Relaxed point defects in CuPd3Zr4Sn4 (P-43m)

Each is one defect in a periodic cell, named by the atoms that it adds and removes. Nearby atoms may have rearranged, and its site needn't be the most stable one. Unless it was free, the lattice is the bulk crystal's, which may come from another functional.

One Zr vacancy (Cu4Pd12Sn16Zr15), relaxed in r2SCAN:
47
Lattice="6.3233 -6.3233 -6.3233 6.3233 6.3233 -6.3233 6.3233 6.3233 6.3233" pbc="T T T"
Zr 7.906 -1.588 -7.879
Sn 7.888 1.564 -7.886
Zr 11.091 1.583 -7.911
Cu 6.331 0.006 -6.315
Pd 9.474 3.16 -6.315
Sn 4.857 -4.754 -4.754
Sn 7.886 -1.656 -4.761
Sn 4.76 1.564 -4.759
Sn 11.084 1.564 -4.759
Zr 4.771 4.771 -4.764
Sn 14.211 4.76 -4.759
Sn 7.893 4.857 -4.754
Zr 4.768 -1.588 -4.741
Zr 7.898 1.573 -4.748
Zr 11.058 4.768 -4.741
Pd 9.479 0.004 -3.168
Pd 6.331 3.16 -3.173
Pd 12.654 3.151 -3.163
Pd 15.807 6.331 -3.173
Pd 6.255 -3.094 -3.094
Pd 9.553 6.255 -3.094
Sn 7.886 7.886 -1.656
Zr 1.56 -1.552 -1.552
Zr 7.896 -1.589 -1.589
Zr 4.735 1.583 -1.555
Sn 7.887 1.564 -1.563
Zr 11.094 1.56 -1.552
Sn 4.783 4.783 -1.584
Zr 7.906 4.768 -1.588
Zr 11.057 7.896 -1.589
Sn 4.74 -1.54 -1.54
Sn 1.569 1.569 -1.466
Sn 11.106 4.74 -1.54
Pd 3.23 3.23 -0.068
Cu 6.329 0.008 0.008
Pd 9.483 3.151 0.008
Cu 6.331 6.331 0.006
Pd 9.479 9.479 0.004
Sn 4.668 1.562 1.562
Zr 7.897 1.575 1.575
Zr 4.734 4.734 1.573
Sn 7.888 4.76 1.564
Zr 7.898 7.898 1.573
Pd 6.327 3.155 3.155
Pd 9.474 6.331 3.16
Sn 4.753 4.753 4.753
Cu 6.302 6.302 6.302
